Relaxed structures: WN on amorphous ZrO2

The learned potential PET-MAD made the oxide and the electrode by melting and quenching. DFT then relaxed the atoms toward forces of 0.1 eV/Å.

A periodic stack of oxide and electrode (N59O84W58Zr42), relaxed in r2SCAN:
243
Lattice="10.5 0 0 0 10.5 0 0 0 26.8437" pbc="T T T"
Zr 3.235 2.519 0.047
Zr 0.886 6.016 0.282
Zr 9.196 9.428 0.654
Zr 9.796 2.411 0.836
O 7.846 7.743 0.816
O 0.324 4.246 1.039
Zr 6.574 1.091 1.086
O 0.036 7.799 1.148
O 0.07 0.476 1.166
O 3.275 0.498 1.176
O 5.055 2.738 1.25
O 4.909 8.397 1.418
O 7.78 2.863 1.462
Zr 6.496 4.473 1.83
O 4.655 5.683 1.754
O 7.573 9.973 1.859
O 2.403 2.7 2.027
O 1.948 6.075 2.134
O 2.352 8.807 2.189
Zr 1.66 0.221 2.432
Zr 6.807 8.098 2.467
Zr 3.708 7.258 2.674
O 7.35 6.032 2.807
O 10.211 2.565 2.924
O 5.697 0.968 3.135
Zr 1.129 4.137 3.062
Zr 0.685 7.645 3.111
Zr 4.138 2.407 3.274
O 10.232 5.785 3.334
O 0.239 9.598 3.521
O 5.616 3.876 3.651
O 8.226 8.214 3.905
O 5.287 7.614 3.985
O 2.661 0.936 4.065
O 2.958 4.032 4.164
O 2.446 7.36 4.319
O 8.22 0.61 4.388
Zr 8.643 6.23 4.466
O 8.188 4.314 4.744
Zr 9.356 2.43 4.915
O 0.585 3.76 5.045
Zr 6.327 0.671 5.158
O 10.348 7.612 5.21
Zr 9.454 9.696 5.285
O 4.643 2.046 5.372
O 10.406 0.911 5.565
Zr 6.159 4.096 5.575
O 4.716 9.901 5.608
O 7.25 2.388 5.828
O 6.88 6.177 5.93
Zr 3.077 0.537 5.997
Zr 5.574 7.998 6.034
Zr 2.368 3.977 6.107
Zr 1.771 7.65 6.149
O 7.215 9.321 6.099
O 1.546 9.647 6.42
O 4.34 4.519 6.676
O 1.653 5.77 6.722
O 2.195 2.114 6.947
O 3.781 7.834 6.889
N 9.356 2.921 7.14
N 9.462 9.393 7.559
N 6.483 0.863 7.716
N 6.628 4.048 7.85
W 7.718 2.39 7.966
W 7.556 5.991 7.973
N 9.701 6.26 8.101
N 6.476 7.693 8.096
W 7.429 9.36 8.239
W 9.914 4.3 8.348
W 0.953 9.807 8.398
N 3.115 10.231 8.445
N 1.449 4.169 8.578
W 4.826 4.292 8.722
W 1.617 6.201 8.777
W 5.056 0.223 8.938
N 0.286 0.975 8.954
W 1.756 2.343 8.955
N 3.652 6.042 9
W 9.62 7.982 8.962
W 3.468 8.22 8.953
N 3.804 2.61 9.107
W 5.589 6.606 9.694
N 8.208 2.069 9.898
W 7.526 4.21 9.952
N 6.7 10.045 10.005
N 7.657 6.261 10.069
N 9.72 4.141 10.218
W 10.172 2.088 10.548
N 5.667 3.518 10.509
W 2.7 10.204 10.64
N 1.165 6.125 10.731
W 1.107 8.115 10.727
W 6.467 1.597 10.775
N 1.976 1.667 10.83
N 4.588 0.501 11.018
W 3.214 6.372 11.146
N 9.589 8.03 11.09
W 3.894 2.689 11.195
W 4.972 8.925 11.19
W 8.162 9.604 11.303
N 9.657 0.194 11.448
N 2.648 4.313 11.537
N 5.268 6.233 11.665
W 0.587 4.403 11.761
N 7.784 4.554 11.981
W 8.441 6.561 12.013
N 1.55 9.639 12.064
N 7.287 8.175 12.45
N 7.214 0.872 12.49
W 5.818 4.299 12.473
N 9.863 2.885 12.562
W 1.292 1.964 12.814
N 3.261 2.001 13.111
N 10.045 5.742 13.068
W 2.867 8.324 13.098
N 4.893 8.775 13.147
W 10.292 9.636 13.134
W 5.348 1.556 13.16
W 7.919 2.831 13.186
N 2.781 6.334 13.337
W 6.003 6.994 13.53
W 2.884 4.225 13.613
N 0.249 0.789 13.914
N 4.889 5.207 14.022
N 0.822 8.163 13.978
N 6.004 2.966 14.113
W 10.446 3.942 14.323
W 7.943 8.707 14.409
N 3.007 9.79 14.485
W 8.53 5.873 14.557
W 1.031 6.242 14.571
N 8.367 1.808 14.94
N 5.058 0.59 15.101
W 6.447 4.508 15.219
W 4.929 9.001 15.208
N 3.564 3.156 15.309
W 3.72 6.282 15.265
W 3.037 1.174 15.364
W 9.866 0.559 15.721
N 8.552 7.445 15.792
W 1.786 8.726 15.769
W 6.802 0.868 15.887
N 1.368 0.266 16.057
N 0.041 2.58 16.224
W 1.791 3.652 16.205
N 8.144 9.897 16.153
N 3.553 7.965 16.373
W 8.555 3.147 16.488
W 6.669 6.988 16.536
N 0.649 7.18 16.524
N 6.448 2.858 16.614
N 8.069 5.159 16.681
N 5.322 5.465 16.664
W 10.012 5.474 16.794
N 2.891 5.256 16.942
W 4.4 3.731 17.015
W 9.671 8.722 16.956
W 4.4 0.505 17.391
W 6.724 9.365 17.673
W 1.519 10.265 17.935
W 4.075 8.545 18.12
W 6.594 1.706 18.426
N 8.703 2.553 18.439
W 0.147 3.434 18.383
N 5.841 7.629 18.444
W 9.47 0.686 18.501
N 4.672 2.336 18.484
W 1.014 7.473 18.514
W 2.656 2.184 18.607
N 0.349 5.461 18.699
N 0.768 1.454 18.841
W 2.493 4.997 18.792
N 10.448 9.223 18.924
N 7.628 0 19.036
N 2.862 7.133 19.042
N 3.239 10.211 19.096
O 6.613 3.279 19.807
O 4.286 5.162 20.007
O 8.22 5.621 20.322
Zr 6.386 6.583 20.366
O 5.489 0.854 20.483
O 3.115 2.126 20.618
O 10.217 3.6 20.695
O 0.812 7.437 20.672
O 1.784 5.076 20.832
Zr 10.175 5.779 20.825
Zr 4.877 3.314 20.9
O 6.929 8.332 20.904
O 8.251 1.506 21.162
Zr 8.121 3.415 21.183
Zr 3.015 6.764 21.207
Zr 0.557 9.477 21.222
Zr 7.093 10.363 21.339
Zr 3.682 0.147 21.357
O 2.719 8.896 21.518
O 1.131 0.851 21.639
Zr 1.545 2.973 21.695
O 9.122 9.472 21.702
O 6.331 4.642 21.915
O 4.941 7.015 21.857
O 3.366 3.935 22.39
O 5.58 2.37 22.692
O 5.284 9.921 22.685
O 9.93 5.762 22.753
O 3.15 1.023 23.181
O 2.675 6.567 23.215
O 8.445 3.27 23.282
O 0.559 8.765 23.289
O 7.534 0.223 23.574
O 1.081 3.416 23.627
Zr 5.363 7.972 23.615
Zr 9.032 9.293 23.73
Zr 6.104 4.088 23.921
O 7.393 7.961 23.853
Zr 2.788 4.615 24.212
Zr 5.039 1.115 24.27
O 10.057 0.554 24.351
Zr 9.682 4.769 24.46
O 7.642 5.329 24.481
O 4.76 5.59 24.45
O 3.755 8.838 24.527
Zr 1.914 7.9 24.565
Zr 1.581 0.846 24.666
Zr 8.413 1.758 24.701
O 4.126 3.081 24.878
O 1.15 5.878 25.045
O 6.52 2.387 25.138
O 3.503 0.837 25.622
O 5.642 7.63 25.72
O 9.12 8.645 25.668
O 1.657 9.628 25.73
O 9.446 3.161 25.765
Zr 7.681 6.951 25.788
O 9.479 5.958 26.146
O 1.364 2.114 26.202
O 5.634 0.07 26.443
O 2.966 4.653 26.459
O 2.846 7.369 26.535
Zr 4.553 6.084 26.572
O 8.401 0.873 26.705
Zr 3.797 9.479 26.727
O 6.484 5.338 26.839

A periodic stack of oxide and electrode (N59O84W58Zr42), relaxed in r2SCAN:
243
Lattice="10.5 0 0 0 10.5 0 0 0 27.478" pbc="T T T"
O 5.672 9.641 0.085
Zr 2.013 3.068 0.311
Zr 6.8 5.504 0.378
Zr 7.007 0.784 0.492
O 2.822 1.163 0.698
Zr 9.26 3.138 0.751
O 0.499 4.466 1.034
O 2.979 6.53 1.214
Zr 9.033 8.615 1.286
O 0.07 7.041 1.443
O 0.152 2.006 1.648
O 8.498 4.962 1.59
O 7.576 2.607 1.728
Zr 1.937 8.415 1.651
O 0.258 9.562 2.009
O 5.625 0.967 2.118
O 5.748 4.942 2.098
O 3.163 3.288 2.15
O 8.257 10.469 2.234
O 3.509 9.608 2.292
Zr 3.683 1.282 2.639
O 7.979 7.636 2.639
Zr 3.731 5.266 2.76
Zr 10.353 5.568 2.852
Zr 10.391 0.739 3.162
Zr 7.255 4.08 3.244
O 1.879 0.783 3.537
O 2.131 7.849 3.556
O 1.689 5.17 3.658
O 5.98 9.29 3.693
Zr 6.987 0.603 3.836
O 4.565 6.812 3.864
O 9.116 4.457 4.024
O 8.781 1.671 4.132
O 6.267 2.609 4.165
Zr 4.028 8.818 4.153
O 10.052 6.91 4.413
Zr 7.217 7.945 4.482
O 4.2 0.582 4.585
O 4.1 4.324 4.604
O 7.012 5.783 4.785
O 0.742 2.534 4.96
O 8.162 9.68 5.008
O 0.173 0.004 5.379
Zr 1.428 7.223 5.413
Zr 2.016 4.044 5.458
Zr 2.218 0.624 5.654
O 2.702 9.082 5.711
Zr 5.165 2.579 5.926
Zr 8.918 5.664 5.867
Zr 4.941 5.874 5.897
Zr 9.56 2.059 5.994
O 3.145 2.471 6.046
O 5.419 7.958 5.965
O 0.438 5.277 6.146
O 2.871 5.995 6.108
O 6.584 1.103 6.316
O 8.252 7.572 6.413
O 8.822 3.771 6.605
O 5.766 4.24 6.688
Zr 9.473 9.378 6.711
O 0.406 7.947 6.932
O 9.48 0.819 7.601
N 1.894 1.045 7.765
W 10.425 4.247 7.973
W 5.155 8.369 7.996
N 4.633 6.376 8.163
N 6.936 9.335 8.214
W 6.22 0.809 8.261
N 8.862 5.743 8.388
W 8.015 7.579 8.548
N 4.475 10.178 8.54
W 0.496 1.912 8.711
N 7.294 2.465 8.789
N 1.432 5.352 8.849
N 9.557 8.817 8.919
W 3.541 1.353 8.998
N 4.028 3.367 9.115
W 3.372 5.204 9.109
W 0.213 7.007 9.204
N 1.848 7.985 9.541
W 8.402 3.985 9.637
W 5.53 6.827 10.03
W 8.227 1.223 10.148
N 1.578 2.715 10.181
W 3.444 8.896 10.155
W 0.461 9.463 10.221
N 10.172 0.899 10.277
W 5.815 2.897 10.311
N 6.516 4.883 10.255
W 6.645 9.392 10.278
N 2.383 0.199 10.36
N 7.494 7.497 10.487
W 0.637 4.529 10.657
W 3.238 3.254 11.137
N 10.288 7.684 11.075
N 5.155 10.1 11.258
N 7.678 2.741 11.378
N 9.28 4.881 11.361
N 8.137 10.029 11.481
W 3.43 5.917 11.604
W 7.692 5.878 11.581
W 3.714 0.759 11.843
W 1.131 1.395 11.77
W 1.579 7.826 12.049
N 5.05 2.363 12.068
N 1.38 5.843 12.062
W 6.708 0.925 12.167
N 5.234 6.643 12.171
W 9.246 8.753 12.356
N 0.516 9.925 12.382
W 4.76 8.612 12.648
N 0.052 2.828 12.693
N 3.543 4.362 12.819
N 8.403 7.139 13.145
W 8.617 3.533 13.203
N 7.053 4.885 13.162
W 1.565 4.206 13.349
N 2.461 1.13 13.521
N 6.244 9.82 13.473
N 8.039 1.6 13.695
W 9.941 0.857 13.763
W 3.89 2.701 13.865
W 2.416 9.673 13.86
W 5.568 5.99 14.131
N 1.319 7.866 14.148
N 10.027 4.755 14.203
N 8.995 9.57 14.243
W 7.308 8.371 14.517
N 5.131 7.855 14.623
N 2.275 5.537 14.734
W 8.209 5.743 14.785
N 5.141 4.157 14.898
N 5.084 1.423 15.007
W 3.153 7.369 15.24
W 5.178 9.858 15.215
N 7.955 3.713 15.306
W 0.474 6.247 15.285
W 10.433 8.782 15.322
N 10.367 1.823 15.415
W 6.936 1.864 15.534
W 1.825 2.362 15.71
N 8.968 7.386 15.77
W 3.567 4.574 15.987
W 9.953 3.783 16.111
N 6.475 6.042 16.107
N 6.741 9.091 16.394
W 2.557 10.38 16.42
N 0.579 9.974 16.601
N 8.211 0.944 16.758
W 6.236 4.049 16.755
W 4.371 1.968 17.032
N 0.81 5.208 17.003
N 3.68 7.798 17.218
N 4.524 10.387 17.183
N 2.603 3.256 17.277
W 10.246 1.1 17.388
W 7.133 7.412 17.363
W 9.67 6.486 17.497
W 6.543 0.22 17.597
W 4.777 6.162 17.903
W 2.049 6.687 17.855
W 8.219 2.72 18.064
N 9.217 4.39 18.056
W 0.823 9.037 18.32
W 0.814 3.624 18.42
W 3.449 9.2 18.61
W 2.16 1.262 18.819
N 5.726 4.576 18.787
W 3.48 3.958 18.889
N 6.147 7.57 18.936
N 9.66 10.045 18.932
N 0.317 7.125 19.125
N 3.989 1.847 19.195
W 5.842 2.701 19.182
N 7.217 1.078 19.287
N 0.163 1.903 19.281
N 3.399 6.086 19.354
N 1.903 10.062 19.865
W 9.06 0.917 19.978
O 0.587 4.427 20.299
O 4.367 9.312 20.346
O 8.131 8.618 20.697
O 3.212 3.951 20.926
Zr 9.897 7.822 20.91
Zr 2.102 5.788 20.995
Zr 6.217 8.452 21.012
O 5.777 2.759 21.215
O 8.583 2.715 21.358
O 1.492 7.765 21.57
O 9.574 0.202 21.696
O 9.329 6.058 21.692
Zr 2.698 9.452 21.717
Zr 10.059 3.95 21.971
O 6.582 6.916 22.307
O 6.652 10.169 22.331
O 3.055 1.035 22.398
Zr 4.041 2.837 22.358
O 3.475 5.97 22.702
O 4.511 8.651 22.729
Zr 7.085 2.944 22.795
O 1.083 5.093 22.788
O 9.41 8.317 23.296
O 0.333 2.548 23.407
Zr 8.573 10.265 23.361
O 5.664 4.244 23.529
O 1.684 9.703 23.506
O 8.601 4.286 23.554
Zr 8.462 6.372 23.601
Zr 5.076 6.76 23.714
O 5.445 1.789 23.77
Zr 5.295 10.173 23.932
O 8.114 1.677 24.017
O 3.074 3.264 24.126
Zr 1.718 1.156 24.171
Zr 2.274 5.27 24.346
O 10.236 0.189 24.694
O 2.253 7.345 24.824
Zr 0.529 8.41 24.764
O 7.045 9.693 24.803
O 10.081 6.438 24.882
O 6.963 6.773 24.857
O 3.496 0.428 25.121
Zr 9.6 2.474 25.188
O 4.215 5.588 25.238
O 4.849 8.351 25.263
Zr 5.025 3.273 25.497
O 1.047 2.222 26.034
Zr 6.744 8.311 26.349
O 9.495 4.183 26.383
O 1.748 5.469 26.409
O 6.513 4.167 26.494
O 5.539 1.523 26.636
Zr 3.483 6.94 26.669
O 0.178 8.175 26.704
O 8.603 1.758 26.88
O 3.619 3.549 26.864
Zr 3.973 0.018 27.014
Zr 10.355 6.055 26.959
O 8.202 6.98 27.325
O 2.835 8.798 27.258
O 8.108 9.6 27.275
O 5.456 6.89 27.379

A periodic stack of oxide and electrode (N59O84W58Zr42), relaxed in r2SCAN:
243
Lattice="10.5 0 0 0 10.5 0 0 0 27.3136" pbc="T T T"
O 2.866 2.097 0.202
Zr 7.48 2.72 0.332
Zr 4.324 4.08 0.308
Zr 7.33 9.324 0.319
O 8.333 4.693 0.588
O 2.796 5.363 0.638
O 1.162 8.065 0.612
O 9.542 2.569 0.724
O 9.404 9.288 0.715
O 5.411 2.106 0.753
O 0.772 0.634 0.874
O 5.616 5.647 0.978
O 7.821 0.765 1.093
O 7.556 7.391 1.277
O 0.334 5.651 1.395
O 5.625 9.604 1.396
Zr 9.654 7.324 1.52
O 3.167 10.182 1.489
O 1.185 3.301 1.773
Zr 9.56 0.633 2.117
Zr 2.331 1.615 2.314
Zr 9.611 4.07 2.262
O 3.81 3.583 2.369
Zr 1.916 8.841 2.358
O 7.059 3.668 2.48
Zr 6.667 6.007 2.706
Zr 2.195 4.956 2.798
O 8.745 5.961 2.973
O 2.413 6.993 3.055
O 10.497 8.307 3.07
Zr 5.5 2.57 3.21
O 1.258 0.098 3.288
O 9.742 2.258 3.28
Zr 5.167 9.707 3.365
O 3.978 1.01 3.498
O 5.739 7.628 3.487
O 6.501 0.851 3.567
O 0.379 4.666 3.869
O 8.88 10.242 3.86
O 3.329 9.094 4.108
O 2.056 2.407 4.321
O 3.025 5.211 4.732
O 6.734 5.626 4.831
O 5.322 3.287 4.98
Zr 9.35 5.927 5.033
O 8.767 3.912 5.052
Zr 10.097 9.028 5.092
Zr 2.416 0.384 5.183
Zr 0.058 2.898 5.18
Zr 2.594 7.253 5.158
O 8.424 7.785 5.164
Zr 7.489 0.402 5.332
O 6.044 9.509 5.303
O 0.52 6.955 5.425
O 0.272 0.879 5.531
Zr 6.279 7.463 5.654
O 1.54 9.131 5.807
Zr 3.51 3.486 6.123
O 4.271 7.408 6.278
O 3.68 1.337 6.415
O 7.27 2.035 6.375
O 1.427 3.827 6.362
Zr 7.015 4.036 6.447
O 8.938 10.066 6.572
O 8.508 5.589 6.835
O 4.986 4.621 7.075
W 10.146 0.898 7.516
N 9.774 2.85 7.634
N 1.441 1.042 7.848
N 6.539 7.468 7.754
N 3.097 3.127 8.306
W 1.104 3.649 8.328
N 3.602 9.457 8.338
W 3.223 0.806 8.55
W 7.933 6.448 8.503
N 9.648 7.541 8.511
W 4.633 7.69 8.468
W 3.908 5.143 8.722
N 7.382 4.553 8.797
N 0.544 5.214 8.984
N 2.576 6.814 9.023
N 9.356 0.956 9.343
W 9.492 9.318 9.316
W 8.738 3.118 9.509
W 0.626 6.988 9.723
N 7.596 9.575 9.834
W 0.865 0.734 9.948
N 4.912 0.785 9.863
N 4.786 3.937 9.948
W 2.438 8.925 9.906
N 7.198 2.181 10.023
N 0.61 2.76 10.078
W 6.041 5.574 10.343
N 5.462 7.56 10.268
W 2.71 3.156 10.381
N 8.029 6.604 10.472
W 5.802 9.593 10.641
W 5.499 2.461 10.917
N 9.093 4.316 10.906
W 3.632 6.819 10.934
W 8.291 0.809 11.049
W 0.544 4.409 11.297
N 3.84 9.182 11.357
N 2.685 4.999 11.484
N 1.541 7.613 11.507
W 8.171 8.278 11.515
W 3.667 0.751 11.584
W 0.213 9.157 11.634
N 10.331 0.751 11.803
N 6.528 4.436 11.93
N 2.345 2.095 12.272
W 8.252 5.588 12.309
N 6.377 8.93 12.408
N 10.362 3.184 12.903
N 10.229 5.855 12.887
N 7.953 1.654 12.986
W 3.243 3.74 13.035
N 3.756 6.843 12.992
W 6.288 0.443 13.093
W 5.471 5.805 13.166
N 9.316 8.415 13.25
W 1.753 6.548 13.373
W 4.622 8.513 13.417
W 9.28 10.448 13.428
N 4.206 0.129 13.522
W 6.234 3.134 13.51
N 0.979 9.998 13.493
W 0.869 1.584 13.584
N 7.981 4.306 13.911
W 7.226 7.803 13.959
W 0.636 4.414 14.234
N 7.511 9.929 14.416
W 9.002 2.671 14.451
N 2.595 5.003 14.502
W 9.862 6.947 14.63
W 2.419 9.729 14.768
N 1.441 7.7 14.918
N 2.34 1.308 14.983
W 4.366 1.633 14.969
N 4.191 8.673 15.261
N 9.83 0.818 15.384
N 5.67 3.078 15.523
W 7.461 5.381 15.504
W 4.354 4.533 15.554
W 5.333 7.139 15.864
W 1.953 3.1 15.962
N 7.286 7.397 16.017
N 9.664 8.496 16.093
W 8.36 10.024 16.21
N 8.273 3.408 16.275
W 6.733 1.889 16.738
N 6.493 10.256 16.744
W 9.926 4.858 16.767
N 5.795 5.245 16.775
N 2.559 9.772 16.791
W 0.608 10.436 16.767
N 4.53 1.347 16.917
W 0.822 7.397 16.854
W 4.56 9.664 17.081
N 3.125 4.255 17.173
N 1.135 1.835 17.253
W 9.54 2.089 17.253
W 8.647 7.292 17.502
N 2.421 6.744 17.68
W 4.286 6.809 18.172
W 1.763 4.99 18.251
N 0.646 8.887 18.253
W 6.72 4.922 18.449
N 6.239 2.982 18.478
N 8.671 5.547 18.632
W 6.972 9.947 18.639
W 4.847 1.411 18.837
W 2.444 9.806 18.806
W 9.689 10.187 18.848
N 4.085 8.524 18.864
N 2.884 1.099 19.156
W 0.911 1.662 19.242
N 8.418 8.437 19.158
W 9.778 4.032 19.301
W 7.917 2.119 19.365
N 5.409 5.773 19.471
N 1.203 3.646 19.823
N 8.158 0.362 20.166
O 1.85 6.226 20.226
O 6.307 8.997 20.425
O 2.382 9.275 20.742
O 4.156 3.796 20.846
O 4.976 0.969 20.959
O 7.48 3.347 21.024
Zr 3.693 5.709 20.972
Zr 4.455 9.456 20.954
O 9.834 4.776 21.294
O 10.046 8.215 21.325
Zr 8.147 9.067 21.278
O 1.244 1.33 21.439
Zr 5.582 2.749 21.631
Zr 0.529 6.516 21.733
O 4.573 7.471 21.784
O 7.195 6.13 21.936
Zr 0.777 9.838 21.853
Zr 0.739 3.179 21.98
O 1.795 4.941 22.494
O 9.348 10.366 22.646
Zr 8.289 4.708 22.72
O 1.738 7.79 22.765
O 9.523 2.848 23.215
O 4.338 5.326 23.172
O 4.136 9.981 23.175
O 4.413 2.395 23.294
Zr 5.823 6.707 23.258
O 7.202 8.528 23.318
O 6.609 3.71 23.374
O 9.687 6.297 23.438
O 6.885 0.916 23.75
O 1.537 10.187 23.705
O 1.843 2.732 23.811
Zr 2.989 1.094 24.04
Zr 8.957 1.117 24.204
Zr 2.793 4.579 24.266
Zr 2.675 8.371 24.398
Zr 5.872 9.739 24.367
O 4.764 7.963 24.621
O 7.44 5.924 24.678
Zr 8.973 7.635 24.821
Zr 5.856 2.68 24.852
O 2.607 6.395 25.24
O 4.519 1.101 25.365
O 0.676 8.037 25.366
O 9.144 9.722 25.35
O 4.001 3.712 25.631
O 0.198 1.263 25.656
O 7.778 2.14 25.744
O 1.05 4.331 25.976
O 2.657 9.926 25.971
O 7.263 7.952 26.089
O 6.081 10.192 26.328
O 6.258 4.057 26.471
Zr 0.457 9.813 26.454
O 9.464 6.667 26.625
Zr 1.192 6.236 26.727
Zr 7.246 5.94 26.785
Zr 0.869 2.607 27.015
Zr 4.347 0.393 27.311

A periodic stack of oxide and electrode (N59O84W58Zr42), relaxed in r2SCAN:
243
Lattice="10.5 0 0 0 10.5 0 0 0 26.9939" pbc="T T T"
O 8.012 0.014 0.221
Zr 7.513 5.313 0.18
Zr 6.605 1.697 0.318
O 8.4 2.926 0.353
Zr 3.943 9.476 0.448
Zr 4.101 5.809 0.498
O 10.319 1.23 1.05
O 8.192 7.261 1.149
O 10.352 9.02 1.294
O 2.457 10.328 1.339
O 4.823 1.642 1.415
O 3.646 7.627 1.396
O 0.335 3.719 1.488
O 3.162 4.309 1.694
O 0.342 6.501 1.72
O 5.628 9.185 1.834
O 7.963 4.649 2.089
O 5.487 5.959 2.203
O 7.337 1.498 2.31
Zr 0.808 0.038 2.448
Zr 8.965 2.81 2.48
Zr 1.307 5.032 2.74
Zr 3.751 2.558 2.761
Zr 9.426 7.606 2.84
Zr 4.552 7.564 3.31
Zr 6.607 10.299 3.324
O 8.405 9.325 3.367
O 2.152 1.402 3.465
O 10.019 1.308 3.642
Zr 6.735 5.029 3.638
O 2.852 6.407 3.728
O 5.085 3.554 3.944
O 10.285 3.956 3.875
O 0.385 9.064 4.031
O 0.26 6.405 4.15
O 8.077 6.559 4.125
O 2.38 3.81 4.216
O 7.737 3.359 4.302
O 5.06 0.852 4.395
O 5.938 8.683 4.501
O 3.312 8.827 4.662
Zr 0.858 2.454 4.808
O 5.343 6.208 4.83
O 7.601 0.61 5.056
Zr 1.714 7.602 5.139
Zr 9.31 10.071 5.201
Zr 3.795 4.735 5.439
Zr 6.379 2.237 5.459
Zr 9.721 5.357 5.683
O 0.163 0.944 6.007
Zr 6.729 7.332 6.047
Zr 4.361 10.049 6.068
O 2.493 6.037 6.276
O 8.424 8.54 6.292
O 0.205 3.704 6.357
O 5.587 3.971 6.415
O 7.835 5.458 6.35
N 0.129 6.991 6.664
N 3.149 3.24 6.944
O 5.462 1.062 7.009
O 5.431 8.622 7.051
N 2.683 0.183 7.299
N 7.676 2.519 7.289
N 5.812 6.11 7.812
W 10.059 8.427 7.815
W 0.38 0.483 7.881
W 7.068 4.382 7.969
W 1.592 6.448 8.111
W 4.515 4.281 8.245
W 2.727 2.028 8.312
W 0.412 3.753 8.352
N 3.32 7.373 8.445
W 2.132 9.056 8.423
N 9.082 10.322 8.623
W 8.745 1.84 8.749
W 6.013 1.987 8.718
W 5.206 7.597 8.898
N 8.906 7.39 9.222
N 4.234 1.231 9.448
N 1.546 0.286 9.638
W 9.396 5.443 9.639
N 7.377 5.195 9.743
N 6.256 8.948 9.753
W 8.161 9.008 9.946
N 9.746 3.17 9.983
N 4.374 5.008 10.108
N 7.303 1.427 10.196
W 2.379 4.654 10.173
W 0.248 7.816 10.43
W 3.061 7.378 10.532
W 0.992 2.256 10.569
W 3.443 10.23 10.592
W 4.27 2.848 10.671
W 7.742 3.413 10.722
W 5.989 5.693 11.089
N 9.751 9.493 11.084
N 10.202 6.159 11.417
N 1.328 3.79 11.576
N 2.643 1.291 11.655
N 1.813 8.483 11.662
W 0.935 10.348 11.711
N 5.154 10.445 11.721
N 2.624 5.982 11.831
N 7.089 7.166 11.813
W 5.493 8.467 11.838
W 6.594 1.351 12.099
N 0.086 1.503 12.396
W 8.458 8.646 12.543
N 4.819 2.468 12.594
W 9.094 5.248 12.655
N 8.117 0.149 12.958
N 5.022 5.159 12.961
W 3.692 0.421 13.146
W 6.451 3.763 13.11
W 1.611 4.931 13.159
W 9.024 2.195 13.287
W 3.822 6.621 13.372
N 3.95 8.765 13.37
N 10.421 9.135 13.509
N 10.209 4.036 13.591
N 6.55 8.707 13.654
N 8.677 6.798 13.799
W 1.872 8.778 13.821
W 3.718 3.661 13.94
W 6.608 6.521 13.853
N 7.097 2.031 13.962
N 1.858 6.752 14.364
N 2.742 1.812 14.495
W 0.894 2.595 14.524
N 5.191 0.333 14.617
W 7.133 0.01 14.701
N 6.641 4.69 14.932
N 9.466 1.914 15.166
N 4.909 6.815 15.162
W 4.655 8.98 15.303
W 0.518 5.118 15.548
N 8.268 8.938 15.458
W 10.242 9.294 15.49
W 2.308 0.292 15.786
W 8.897 6.955 15.824
N 2.833 8.835 15.826
W 7.663 3.188 15.989
N 9.093 4.793 15.967
N 7.096 1.241 16.322
W 5.096 4.607 16.344
W 1.407 7.59 16.318
W 2.93 3.002 16.385
W 4.986 1.247 16.506
N 0.832 3.349 16.458
N 6.183 9.269 16.653
W 0.165 1.319 16.754
W 5.653 7.237 16.99
N 9.56 10.246 17.14
N 1.452 5.72 17.204
N 7.573 6.915 17.474
W 7.999 8.98 17.512
N 6.58 4.025 17.622
N 8.789 2.831 17.827
W 8.428 4.999 17.777
N 4.297 6.011 17.799
W 6.937 1.905 18.202
N 1.818 8.03 18.335
W 3.007 1.113 18.434
W 0.478 9.525 18.414
W 5.449 9.96 18.416
W 0.496 3.078 18.495
N 4.987 1.5 18.641
N 2.638 3.082 18.567
W 2.705 5.035 18.619
W 0.228 6.597 18.558
N 7.498 0.011 18.787
N 0.78 0.982 18.819
N 9.556 8.252 18.783
W 3.75 7.574 19.004
N 9.873 4.806 19.051
N 3.636 9.688 19.181
O 7.235 2.229 20.308
O 5.242 7.247 20.439
O 0.425 2.842 20.508
O 7.581 5.689 20.483
O 0.582 9.583 20.491
O 2.83 1.232 20.603
O 0.226 6.687 20.697
O 5.769 10.005 20.729
O 2.396 4.721 20.839
Zr 7.617 0.228 20.923
O 2.952 7.972 20.984
O 4.946 4.238 21.092
Zr 0.159 4.694 21.219
Zr 0.775 0.994 21.298
Zr 6.995 3.922 21.268
Zr 3.868 9.998 21.382
Zr 3.877 6.127 21.544
Zr 7.014 7.218 21.49
Zr 3.476 2.913 21.712
O 8.209 8.88 21.661
Zr 1.026 8.138 21.752
O 9.325 1.042 21.98
O 8.864 4.065 22.291
O 2.083 9.972 22.555
O 4.357 1.282 22.67
O 1.676 2.158 22.782
O 5.607 6.387 22.841
O 7.039 0.352 23.06
O 6.568 3.198 23.11
O 0.677 4.958 23.127
O 8.344 6.886 23.239
O 2.742 7.044 23.345
O 0.136 8.711 23.444
O 4.571 9.127 23.379
O 3.481 3.991 23.471
Zr 8.34 1.997 23.689
Zr 8.634 9.025 23.758
Zr 9.28 5.326 24.23
Zr 5.35 0.433 24.366
Zr 2.318 8.982 24.4
Zr 5.238 7.394 24.619
O 9.132 0.3 24.683
Zr 2.428 2.047 24.664
Zr 2.145 5.433 24.655
O 9.461 3.257 24.775
Zr 5.566 3.867 24.825
O 6.776 8.736 24.817
O 0.395 6.526 24.869
O 3.175 0.148 25.113
O 7.277 5.073 25.059
O 6.869 1.903 25.232
O 4.421 2.238 25.241
O 4.296 5.529 25.332
O 0.797 1.333 25.725
O 1.685 3.69 25.651
O 3.778 8.213 25.756
O 9.065 8.407 25.891
O 1.133 8.97 26.035
O 9.458 5.361 26.459
O 5.567 10.35 26.451
Zr 10.051 10.311 26.505
Zr 10.417 3.019 26.636
O 6.006 6.94 26.643
O 2.145 6.165 26.663
Zr 0.241 7.179 26.803
Zr 7.239 8.697 26.938
O 5.835 4.009 26.977
